Relaxed structures from a DFT study of Ti(C2H5)(CH3)Cl2 adsorbed on Al-terminated γ-TiAl(110)

They can include metastable forms and reference structures, such as a clean host or a free molecule. Learned potentials proposed many of the starting structures, and made any amorphous part.

A slab (Al48C3Cl2H8Ti37), relaxed in rev-vdW-DF2 with the first 48 atoms held:
98
Lattice="12.1905 0 0 -4.0635 11.2331 0 0 0 25" pbc="T T F"
Al 0 1.404 6
Al 4.064 1.404 6
Al 8.127 1.404 6
Al 0 4.212 6
Al 4.064 4.212 6
Al 8.127 4.212 6
Al 0 7.021 6
Al 4.064 7.021 6
Al 8.127 7.021 6
Al 0 9.829 6
Al 4.064 9.829 6
Al 8.127 9.829 6
Ti 2.032 0 7.404
Ti 6.095 0 7.404
Ti 10.159 0 7.404
Ti 2.032 2.808 7.404
Ti 6.095 2.808 7.404
Ti 10.159 2.808 7.404
Ti -2.032 5.617 7.404
Ti 2.032 5.617 7.404
Ti 6.095 5.617 7.404
Ti -2.032 8.425 7.404
Ti 2.032 8.425 7.404
Ti 6.095 8.425 7.404
Al 0 1.404 8.808
Al 4.064 1.404 8.808
Al 8.127 1.404 8.808
Al 0 4.212 8.808
Al 4.064 4.212 8.808
Al 8.127 4.212 8.808
Al 0 7.021 8.808
Al 4.064 7.021 8.808
Al 8.127 7.021 8.808
Al 0 9.829 8.808
Al 4.064 9.829 8.808
Al 8.127 9.829 8.808
Ti 2.032 0 10.212
Ti 6.095 0 10.212
Ti 10.159 0 10.212
Ti 2.032 2.808 10.212
Ti 6.095 2.808 10.212
Ti 10.159 2.808 10.212
Ti -2.032 5.617 10.212
Ti 2.032 5.617 10.212
Ti 6.095 5.617 10.212
Ti -2.032 8.425 10.212
Ti 2.032 8.425 10.212
Ti 6.095 8.425 10.212
Al 0.006 1.416 11.641
Al 4.058 1.413 11.642
Al 8.125 1.397 11.64
Al 0.007 4.2 11.641
Al 4.059 4.204 11.643
Al 8.125 4.22 11.639
Al 0.003 7.017 11.619
Al 4.063 7.023 11.621
Al 8.127 7.01 11.637
Al -0.003 9.831 11.619
Al 4.064 9.841 11.637
Al 8.13 9.828 11.621
Ti 2.03 0.016 13.036
Ti 2.038 5.601 13.035
Ti -2.035 8.418 13.026
Ti 2.032 8.428 13.022
Ti 6.101 8.429 13.031
Ti 6.054 0.018 13.064
Ti 10.203 0.017 13.067
Ti 6.122 2.811 13.054
Ti 10.12 2.807 13.059
Ti -1.992 5.596 13.064
Ti 6.052 5.604 13.063
Ti 2.044 2.81 13.152
Al 0.005 7.034 14.327
Al 8.128 7.001 14.345
Al 4.064 7.056 14.326
Al 0.001 9.805 14.32
Al 4.063 9.849 14.343
Al 8.133 9.803 14.336
Al 8.119 1.396 14.388
Al 8.122 4.221 14.382
Al -0.029 1.4 14.495
Al 4.084 1.39 14.525
Al -0.032 4.215 14.488
Al 4.079 4.236 14.547
Ti 2.18 2.805 15.864
C 3.719 1.243 16.648
C 3.773 4.367 16.698
H 5.866 5.003 16.735
H 3.398 5.405 16.74
H 3.305 0.233 16.776
Cl 0.556 1.177 16.771
H 4.814 1.19 16.786
Cl 0.55 4.451 16.756
H 5.65 3.298 17.145
C 5.203 4.297 17.258
H 3.118 3.856 17.446
H 3.374 1.825 17.529
H 5.22 4.557 18.329

A slab (Al48C3Cl2H8Ti37), relaxed in rev-vdW-DF2 with the first 48 atoms held:
98
Lattice="12.1905 0 0 -4.0635 11.2331 0 0 0 25" pbc="T T F"
Al 0 1.404 6
Al 4.064 1.404 6
Al 8.127 1.404 6
Al 0 4.212 6
Al 4.064 4.212 6
Al 8.127 4.212 6
Al 0 7.021 6
Al 4.064 7.021 6
Al 8.127 7.021 6
Al 0 9.829 6
Al 4.064 9.829 6
Al 8.127 9.829 6
Ti 2.032 0 7.404
Ti 6.095 0 7.404
Ti 10.159 0 7.404
Ti 2.032 2.808 7.404
Ti 6.095 2.808 7.404
Ti 10.159 2.808 7.404
Ti -2.032 5.617 7.404
Ti 2.032 5.617 7.404
Ti 6.095 5.617 7.404
Ti -2.032 8.425 7.404
Ti 2.032 8.425 7.404
Ti 6.095 8.425 7.404
Al 0 1.404 8.808
Al 4.064 1.404 8.808
Al 8.127 1.404 8.808
Al 0 4.212 8.808
Al 4.064 4.212 8.808
Al 8.127 4.212 8.808
Al 0 7.021 8.808
Al 4.064 7.021 8.808
Al 8.127 7.021 8.808
Al 0 9.829 8.808
Al 4.064 9.829 8.808
Al 8.127 9.829 8.808
Ti 2.032 0 10.212
Ti 6.095 0 10.212
Ti 10.159 0 10.212
Ti 2.032 2.808 10.212
Ti 6.095 2.808 10.212
Ti 10.159 2.808 10.212
Ti -2.032 5.617 10.212
Ti 2.032 5.617 10.212
Ti 6.095 5.617 10.212
Ti -2.032 8.425 10.212
Ti 2.032 8.425 10.212
Ti 6.095 8.425 10.212
Al 0 1.394 11.636
Al 4.066 1.398 11.621
Al 8.127 1.408 11.614
Al 0.003 4.212 11.62
Al 4.06 4.213 11.617
Al 8.128 4.225 11.638
Al 0.007 7.037 11.642
Al 4.058 7.028 11.639
Al 8.125 7.014 11.641
Al 0.008 9.818 11.646
Al 4.061 9.821 11.642
Al 8.124 9.835 11.64
Ti 2.026 2.798 13.025
Ti 6.094 2.81 13.02
Ti 10.165 2.815 13.029
Ti 2.027 5.631 13.03
Ti 2.052 11.218 13.04
Ti -1.985 5.638 13.068
Ti 6.05 5.633 13.064
Ti -2.075 8.426 13.066
Ti 6.121 8.425 13.052
Ti -2 11.21 13.072
Ti 6.055 11.223 13.057
Ti 2.057 8.43 13.157
Al -0.006 1.387 14.348
Al 4.07 1.416 14.325
Al 8.124 1.443 14.313
Al 0.007 4.189 14.336
Al 4.062 4.184 14.314
Al 8.126 4.231 14.343
Al 8.116 7.01 14.389
Al 8.11 9.839 14.392
Al -0.026 7.024 14.492
Al 4.074 6.999 14.523
Al -0.023 9.837 14.489
Al 4.098 9.859 14.559
Ti 2.18 8.435 15.864
C 3.724 6.85 16.641
H 3.396 5.803 16.726
C 3.908 9.884 16.722
H 8.822 0.668 16.773
Cl 0.547 6.817 16.77
H 4.808 6.901 16.847
Cl 0.625 10.107 16.767
H 7.038 0.632 16.911
H 4.894 9.427 16.926
C 7.967 0.112 17.193
H 3.236 9.355 17.439
H 3.263 7.361 17.513
H 8.061 0.177 18.291

A slab (Al48C3Cl2H8Ti37), relaxed in rev-vdW-DF2 with the first 48 atoms held:
98
Lattice="12.1905 0 0 -4.0635 11.2331 0 0 0 25" pbc="T T F"
Al 0 1.404 6
Al 4.064 1.404 6
Al 8.127 1.404 6
Al 0 4.212 6
Al 4.064 4.212 6
Al 8.127 4.212 6
Al 0 7.021 6
Al 4.064 7.021 6
Al 8.127 7.021 6
Al 0 9.829 6
Al 4.064 9.829 6
Al 8.127 9.829 6
Ti 2.032 0 7.404
Ti 6.095 0 7.404
Ti 10.159 0 7.404
Ti 2.032 2.808 7.404
Ti 6.095 2.808 7.404
Ti 10.159 2.808 7.404
Ti -2.032 5.617 7.404
Ti 2.032 5.617 7.404
Ti 6.095 5.617 7.404
Ti -2.032 8.425 7.404
Ti 2.032 8.425 7.404
Ti 6.095 8.425 7.404
Al 0 1.404 8.808
Al 4.064 1.404 8.808
Al 8.127 1.404 8.808
Al 0 4.212 8.808
Al 4.064 4.212 8.808
Al 8.127 4.212 8.808
Al 0 7.021 8.808
Al 4.064 7.021 8.808
Al 8.127 7.021 8.808
Al 0 9.829 8.808
Al 4.064 9.829 8.808
Al 8.127 9.829 8.808
Ti 2.032 0 10.212
Ti 6.095 0 10.212
Ti 10.159 0 10.212
Ti 2.032 2.808 10.212
Ti 6.095 2.808 10.212
Ti 10.159 2.808 10.212
Ti -2.032 5.617 10.212
Ti 2.032 5.617 10.212
Ti 6.095 5.617 10.212
Ti -2.032 8.425 10.212
Ti 2.032 8.425 10.212
Ti 6.095 8.425 10.212
Al 0.001 1.401 11.622
Al 4.06 1.41 11.622
Al 8.129 1.414 11.633
Al 0.003 4.222 11.636
Al 4.059 4.222 11.637
Al 8.128 4.213 11.637
Al 0.01 7.01 11.645
Al 4.054 7.01 11.648
Al 8.127 7.034 11.643
Al 0.003 9.829 11.617
Al 4.06 9.832 11.62
Al 8.127 9.815 11.641
Ti 6.096 0.014 13.021
Ti 2.021 2.825 13.045
Ti 2.031 8.418 13.027
Ti -2.036 11.232 13.025
Ti 6.099 11.229 13.03
Ti 6.072 2.829 13.055
Ti 10.19 2.824 13.053
Ti 6.124 5.628 13.058
Ti 10.127 5.626 13.055
Ti -1.97 8.405 13.076
Ti 6.034 8.409 13.076
Ti 2.035 5.608 13.151
Al -0.001 1.377 14.336
Al 4.06 1.395 14.327
Al 8.13 1.425 14.344
Al 8.13 9.806 14.344
Al 0.006 9.86 14.32
Al 4.055 9.867 14.325
Al 8.13 4.213 14.388
Al 8.129 7.037 14.384
Al -0.053 4.198 14.483
Al 4.115 4.195 14.48
Al 0.018 7.028 14.533
Al 4.046 7.037 14.552
Ti 2.043 5.696 15.863
C 0.498 7.252 16.637
C 3.62 7.252 16.691
H 5.696 7.963 16.717
H 3.198 8.272 16.713
Cl 0.352 4.113 16.786
Cl 3.685 4.1 16.791
H -0.599 7.326 16.768
H 0.921 8.261 16.752
H 5.514 6.263 17.2
C 5.05 7.258 17.263
H 3.015 6.689 17.446
H 0.794 6.656 17.525
H 5.045 7.566 18.322

A slab (Al48C3Cl2H8Ti37), relaxed in rev-vdW-DF2 with the first 48 atoms held:
98
Lattice="12.1905 0 0 -4.0635 11.2331 0 0 0 25" pbc="T T F"
Al 0 1.404 6
Al 4.064 1.404 6
Al 8.127 1.404 6
Al 0 4.212 6
Al 4.064 4.212 6
Al 8.127 4.212 6
Al 0 7.021 6
Al 4.064 7.021 6
Al 8.127 7.021 6
Al 0 9.829 6
Al 4.064 9.829 6
Al 8.127 9.829 6
Ti 2.032 0 7.404
Ti 6.095 0 7.404
Ti 10.159 0 7.404
Ti 2.032 2.808 7.404
Ti 6.095 2.808 7.404
Ti 10.159 2.808 7.404
Ti -2.032 5.617 7.404
Ti 2.032 5.617 7.404
Ti 6.095 5.617 7.404
Ti -2.032 8.425 7.404
Ti 2.032 8.425 7.404
Ti 6.095 8.425 7.404
Al 0 1.404 8.808
Al 4.064 1.404 8.808
Al 8.127 1.404 8.808
Al 0 4.212 8.808
Al 4.064 4.212 8.808
Al 8.127 4.212 8.808
Al 0 7.021 8.808
Al 4.064 7.021 8.808
Al 8.127 7.021 8.808
Al 0 9.829 8.808
Al 4.064 9.829 8.808
Al 8.127 9.829 8.808
Ti 2.032 0 10.212
Ti 6.095 0 10.212
Ti 10.159 0 10.212
Ti 2.032 2.808 10.212
Ti 6.095 2.808 10.212
Ti 10.159 2.808 10.212
Ti -2.032 5.617 10.212
Ti 2.032 5.617 10.212
Ti 6.095 5.617 10.212
Ti -2.032 8.425 10.212
Ti 2.032 8.425 10.212
Ti 6.095 8.425 10.212
Al 0.004 1.413 11.633
Al 4.059 1.416 11.638
Al 8.129 1.404 11.637
Al 0.008 4.203 11.649
Al 4.053 4.202 11.649
Al 8.128 4.226 11.645
Al 0.003 7.02 11.613
Al 4.062 7.022 11.62
Al 8.126 7.007 11.641
Al -0.003 9.834 11.622
Al 4.066 9.839 11.633
Al 8.129 9.825 11.621
Ti 2.026 0.017 13.042
Ti 2.028 5.61 13.03
Ti -2.036 8.422 13.025
Ti 2.037 8.438 13.019
Ti 6.098 8.421 13.028
Ti 6.072 0.022 13.054
Ti 10.191 0.016 13.052
Ti 6.132 2.82 13.059
Ti 10.13 2.82 13.056
Ti -1.976 5.6 13.074
Ti 6.037 5.596 13.082
Ti 2.019 2.805 13.158
Al 8.129 7 14.347
Al 0.013 7.052 14.308
Al 4.057 7.058 14.325
Al -0.002 9.818 14.327
Al 8.126 9.8 14.331
Al 4.067 9.85 14.342
Al 8.133 1.403 14.387
Al 8.133 4.229 14.392
Al -0.051 1.386 14.477
Al 4.114 1.391 14.478
Al 4.04 4.219 14.535
Al 0.006 4.239 14.575
Ti 2.026 2.884 15.865
C 3.531 4.439 16.647
C 0.307 4.349 16.731
H 3.142 5.462 16.739
Cl 0.393 1.236 16.771
Cl 3.726 1.319 16.785
H 4.622 4.473 16.825
H -0.537 6.362 16.845
H 1.241 6.352 16.818
H -0.695 3.93 16.937
C 0.355 5.812 17.189
H 0.926 3.767 17.453
H 3.174 3.863 17.53
H 0.361 5.889 18.29
